Relaxed crystal structures

Th2Zr3Si4 (P21/c), relaxed in r2SCAN:
{"group": "P2_1/c", "cell": {"a": 7.439, "b": 7.435, "c": 7.261, "beta": 108.73}, "sites": [["Th", "4e", 0.3083, 0.1713, 0.4296], ["Zr", "2a", 0, 0, 0], ["Zr", "4e", 0.2477, 0.6748, 0.2517], ["Si", "4e", 0.0035, 0.1238, 0.6269], ["Si", "4e", 0.4151, 0.5365, 0.6296]]}

ThCoSi2 (Cmcm), relaxed in r2SCAN:
{"group": "Cmcm", "cell": {"a": 4.113, "b": 16.421, "c": 4.071}, "sites": [["Th", "4c", 0, 0.1091, 0.25], ["Co", "4c", 0, 0.3206, 0.25], ["Si", "4c", 0, 0.4589, 0.25], ["Si", "4c", 0, 0.7504, 0.25]]}

Th5Si4Te3 (R3m), relaxed in r2SCAN:
{"group": "R3m", "cell": {"a": 4.206, "c": 62.15}, "sites": [["Th", "3a", 0, 0, 0], ["Th", "3a", 0, 0, 0.4037], ["Th", "3a", 0, 0, 0.4633], ["Th", "3a", 0, 0, 0.2034], ["Th", "3a", 0, 0, 0.263], ["Te", "3a", 0, 0, 0.7004], ["Te", "3a", 0, 0, 0.8334], ["Te", "3a", 0, 0, 0.633], ["Si", "3a", 0, 0, 0.1002], ["Si", "3a", 0, 0, 0.7669], ["Si", "3a", 0, 0, 0.8999], ["Si", "3a", 0, 0, 0.5665]]}

Th4Si3Te2 (P-3m1), relaxed in r2SCAN:
{"group": "P-3m1", "cell": {"a": 4.254, "c": 15.733}, "sites": [["Si", "1a", 0, 0, 0], ["Th", "2d", "1/3", "2/3", 0.1004], ["Te", "2d", "1/3", "2/3", 0.7601], ["Th", "2c", 0, 0, 0.3831], ["Si", "2d", "1/3", "2/3", 0.4998]]}

Th4Si3Te2 (P-3m1), relaxed in PBEsol:
{"group": "P-3m1", "cell": {"a": 4.197, "c": 15.522}, "sites": [["Si", "1a", 0, 0, 0], ["Th", "2d", "1/3", "2/3", 0.1021], ["Te", "2d", "1/3", "2/3", 0.7597], ["Th", "2c", 0, 0, 0.3805], ["Si", "2d", "1/3", "2/3", 0.5]]}

Th4Si3Te2 (P-3m1), relaxed in r2SCAN:
{"group": "P-3m1", "cell": {"a": 4.261, "c": 31.392}, "sites": [["Te", "1a", 0, 0, 0], ["Th", "2d", "1/3", "2/3", 0.0694], ["Si", "2d", "1/3", "2/3", 0.8803], ["Th", "2c", 0, 0, 0.1698], ["Te", "2d", "1/3", "2/3", 0.2397], ["Th", "2d", "1/3", "2/3", 0.6887], ["Si", "2c", 0, 0, 0.3696], ["Si", "2d", "1/3", "2/3", 0.3699], ["Th", "2d", "1/3", "2/3", 0.5719], ["Te", "1b", 0, 0, 0.5]]}

Th6Si5Te3 (R-3m), relaxed in r2SCAN:
{"group": "R-3m", "cell": {"a": 4.24, "c": 71.994}, "sites": [["Si", "3a", 0, 0, 0], ["Th", "6c", 0, 0, 0.3554], ["Te", "6c", 0, 0, 0.2807], ["Th", "6c", 0, 0, 0.084], ["Si", "6c", 0, 0, 0.4429], ["Si", "6c", 0, 0, 0.2237], ["Th", "6c", 0, 0, 0.1351], ["Te", "3b", 0, 0, 0.5]]}

Th4Si3Te2 (R-3m), relaxed in r2SCAN:
{"group": "R-3m", "cell": {"a": 4.246, "c": 47.552}, "sites": [["Si", "3a", 0, 0, 0], ["Th", "6c", 0, 0, 0.3668], ["Th", "6c", 0, 0, 0.4612], ["Te", "6c", 0, 0, 0.2532], ["Si", "6c", 0, 0, 0.1666]]}

Th4Si3Te2 (P-6m2), relaxed in r2SCAN:
{"group": "P-6m2", "cell": {"a": 8.241, "c": 8.354}, "sites": [["Th", "2g", 0, 0, 0.229], ["Th", "6n", 0.4972, 0.5028, 0.228], ["Si", "3j", 0.1676, 0.8324, 0], ["Si", "3j", 0.8256, 0.1744, 0], ["Te", "3k", 0.1661, 0.8339, 0.5], ["Te", "1f", "2/3", "1/3", 0.5]]}
